Relaxed structures from a DFT study of TiCl adsorbed on Al-terminated Al3Ti(110)

They can include metastable forms and reference structures, such as a clean host or a free molecule. Learned potentials proposed many of the starting structures, and made any amorphous part.

A slab (Al66ClTi19, net moment 0.7 μB), relaxed in rev-vdW-DF2 with the first 48 atoms held:
86
Lattice="10.842 0 0 -2.7105 12.9145 0 0 0 25" pbc="T T F"
Al 1.355 2.152 6
Al 4.066 2.152 6
Al 6.776 2.152 6
Al 9.487 2.152 6
Al -1.355 6.457 6
Al 1.355 6.457 6
Al 4.066 6.457 6
Al 6.776 6.457 6
Al -1.355 10.762 6
Al 1.355 10.762 6
Al 4.066 10.762 6
Al 6.776 10.762 6
Al 0 0 7.355
Ti 2.711 0 7.355
Al 5.421 0 7.355
Ti 8.132 0 7.355
Ti 0 4.305 7.355
Al 2.71 4.305 7.355
Ti 5.421 4.305 7.355
Al 8.132 4.305 7.355
Al 0 8.61 7.355
Ti 2.711 8.61 7.355
Al 5.421 8.61 7.355
Ti 8.131 8.61 7.355
Al 1.355 2.152 8.71
Al 4.066 2.152 8.71
Al 6.776 2.152 8.71
Al 9.487 2.152 8.71
Al -1.355 6.457 8.71
Al 1.355 6.457 8.71
Al 4.066 6.457 8.71
Al 6.776 6.457 8.71
Al -1.355 10.762 8.71
Al 1.355 10.762 8.71
Al 4.066 10.762 8.71
Al 6.776 10.762 8.71
Ti 0 0 10.066
Al 2.711 0 10.066
Ti 5.421 0 10.066
Al 8.132 0 10.066
Al 0 4.305 10.066
Ti 2.71 4.305 10.066
Al 5.421 4.305 10.066
Ti 8.132 4.305 10.066
Ti 0 8.61 10.066
Al 2.711 8.61 10.066
Ti 5.421 8.61 10.066
Al 8.131 8.61 10.066
Al 1.356 2.152 11.413
Al 4.066 2.151 11.406
Al 6.777 2.152 11.4
Al 9.487 2.154 11.406
Al 4.062 6.437 11.426
Al 6.783 6.438 11.424
Al -1.352 6.458 11.403
Al 1.353 6.458 11.405
Al -1.352 10.761 11.405
Al 1.354 10.761 11.403
Al 4.061 10.781 11.424
Al 6.782 10.782 11.426
Al 5.423 8.61 12.692
Ti 2.713 0 12.782
Ti 8.133 0.019 12.762
Ti 0.002 4.305 12.782
Ti 5.424 4.285 12.762
Ti 2.737 8.611 12.826
Ti 8.11 8.608 12.826
Al 2.721 4.309 12.975
Al 8.126 4.311 12.975
Al 0.002 8.61 12.963
Al 2.72 12.908 12.975
Al 8.125 12.91 12.974
Al 1.358 2.152 14.068
Al 4.063 2.153 14.061
Al 6.779 2.152 14.056
Al 9.494 2.152 14.061
Al -1.349 6.446 14.052
Al 1.358 6.446 14.053
Al 4.093 6.475 14.114
Al 6.753 6.475 14.112
Al 4.095 10.744 14.112
Al 6.755 10.744 14.114
Al -1.352 10.774 14.053
Al 1.354 10.773 14.052
Ti 5.425 8.61 15.332
Cl 5.428 8.609 17.552

A slab (Al66ClTi19, net moment 1.3 μB), relaxed in rev-vdW-DF2 with the first 48 atoms held:
86
Lattice="10.842 0 0 -2.7105 12.9145 0 0 0 25" pbc="T T F"
Al 1.355 2.152 6
Al 4.066 2.152 6
Al 6.776 2.152 6
Al 9.487 2.152 6
Al -1.355 6.457 6
Al 1.355 6.457 6
Al 4.066 6.457 6
Al 6.776 6.457 6
Al -1.355 10.762 6
Al 1.355 10.762 6
Al 4.066 10.762 6
Al 6.776 10.762 6
Al 0 0 7.355
Ti 2.711 0 7.355
Al 5.421 0 7.355
Ti 8.132 0 7.355
Ti 0 4.305 7.355
Al 2.71 4.305 7.355
Ti 5.421 4.305 7.355
Al 8.132 4.305 7.355
Al 0 8.61 7.355
Ti 2.711 8.61 7.355
Al 5.421 8.61 7.355
Ti 8.131 8.61 7.355
Al 1.355 2.152 8.71
Al 4.066 2.152 8.71
Al 6.776 2.152 8.71
Al 9.487 2.152 8.71
Al -1.355 6.457 8.71
Al 1.355 6.457 8.71
Al 4.066 6.457 8.71
Al 6.776 6.457 8.71
Al -1.355 10.762 8.71
Al 1.355 10.762 8.71
Al 4.066 10.762 8.71
Al 6.776 10.762 8.71
Ti 0 0 10.066
Al 2.711 0 10.066
Ti 5.421 0 10.066
Al 8.132 0 10.066
Al 0 4.305 10.066
Ti 2.71 4.305 10.066
Al 5.421 4.305 10.066
Ti 8.132 4.305 10.066
Ti 0 8.61 10.066
Al 2.711 8.61 10.066
Ti 5.421 8.61 10.066
Al 8.131 8.61 10.066
Al 1.359 2.153 11.405
Al 4.071 2.152 11.409
Al 6.781 2.152 11.409
Al 9.491 2.152 11.406
Al 6.774 6.441 11.402
Al 9.485 6.44 11.422
Al 1.357 6.463 11.403
Al 4.062 6.453 11.406
Al -1.357 10.78 11.422
Al 1.357 10.757 11.404
Al 4.061 10.766 11.406
Al 6.774 10.778 11.402
Ti 8.11 8.61 12.687
Ti 2.723 0.002 12.779
Ti 0.012 4.305 12.778
Ti 5.435 4.315 12.79
Ti 2.708 8.61 12.791
Ti 5.433 12.903 12.789
Al 5.409 8.61 12.936
Al 0.011 0.008 12.958
Al 5.435 0.015 12.963
Al 2.723 4.291 12.961
Al 8.144 4.295 12.96
Al -0.019 8.61 12.999
Al 1.366 2.146 14.062
Al 4.082 2.156 14.067
Al 6.794 2.156 14.066
Al 9.5 2.152 14.062
Al -1.311 6.374 14.13
Al 1.383 6.448 14.06
Al 6.793 6.439 14.083
Al 4.074 6.457 14.062
Al -1.31 10.845 14.131
Al 1.383 10.773 14.061
Al 4.073 10.762 14.061
Al 6.793 10.779 14.084
Ti 8.294 8.609 15.238
Cl 7.029 8.594 17.098

A slab (Al66ClTi19, net moment 1.2 μB), relaxed in rev-vdW-DF2 with the first 48 atoms held:
86
Lattice="10.842 0 0 -2.7105 12.9145 0 0 0 25" pbc="T T F"
Al 1.355 2.152 6
Al 4.066 2.152 6
Al 6.776 2.152 6
Al 9.487 2.152 6
Al -1.355 6.457 6
Al 1.355 6.457 6
Al 4.066 6.457 6
Al 6.776 6.457 6
Al -1.355 10.762 6
Al 1.355 10.762 6
Al 4.066 10.762 6
Al 6.776 10.762 6
Al 0 0 7.355
Ti 2.711 0 7.355
Al 5.421 0 7.355
Ti 8.132 0 7.355
Ti 0 4.305 7.355
Al 2.71 4.305 7.355
Ti 5.421 4.305 7.355
Al 8.132 4.305 7.355
Al 0 8.61 7.355
Ti 2.711 8.61 7.355
Al 5.421 8.61 7.355
Ti 8.131 8.61 7.355
Al 1.355 2.152 8.71
Al 4.066 2.152 8.71
Al 6.776 2.152 8.71
Al 9.487 2.152 8.71
Al -1.355 6.457 8.71
Al 1.355 6.457 8.71
Al 4.066 6.457 8.71
Al 6.776 6.457 8.71
Al -1.355 10.762 8.71
Al 1.355 10.762 8.71
Al 4.066 10.762 8.71
Al 6.776 10.762 8.71
Ti 0 0 10.066
Al 2.711 0 10.066
Ti 5.421 0 10.066
Al 8.132 0 10.066
Al 0 4.305 10.066
Ti 2.71 4.305 10.066
Al 5.421 4.305 10.066
Ti 8.132 4.305 10.066
Ti 0 8.61 10.066
Al 2.711 8.61 10.066
Ti 5.421 8.61 10.066
Al 8.131 8.61 10.066
Al 1.353 2.14 11.416
Al 4.067 2.15 11.406
Al 9.487 2.13 11.43
Al 6.772 2.157 11.403
Al 1.36 6.479 11.393
Al 4.07 6.462 11.394
Al 6.772 6.452 11.4
Al 9.482 6.472 11.392
Al -1.358 10.762 11.405
Al 1.35 10.76 11.412
Al 4.061 10.76 11.409
Al 6.774 10.763 11.404
Ti 0.012 4.338 12.701
Ti 2.694 0.008 12.788
Ti 5.42 4.301 12.787
Ti 2.704 8.59 12.793
Ti 8.122 8.608 12.776
Ti 5.404 12.905 12.774
Al 2.717 4.321 12.934
Al 8.117 12.903 12.943
Al 8.142 4.268 12.989
Al -0.005 8.607 12.984
Al 5.415 8.622 12.958
Al 2.691 12.891 12.963
Al 4.085 6.463 14.037
Al 9.433 6.511 14.049
Al 1.32 2.135 14.108
Al 6.739 2.129 14.062
Al 4.048 2.153 14.059
Al 1.37 6.474 14.144
Al 6.755 6.452 14.052
Al 4.047 10.749 14.065
Al -1.369 10.767 14.061
Al 1.339 10.754 14.07
Al 6.764 10.767 14.061
Al 9.429 2.03 14.161
Ti -0.158 4.285 15.181
Cl 1.245 5.626 16.523
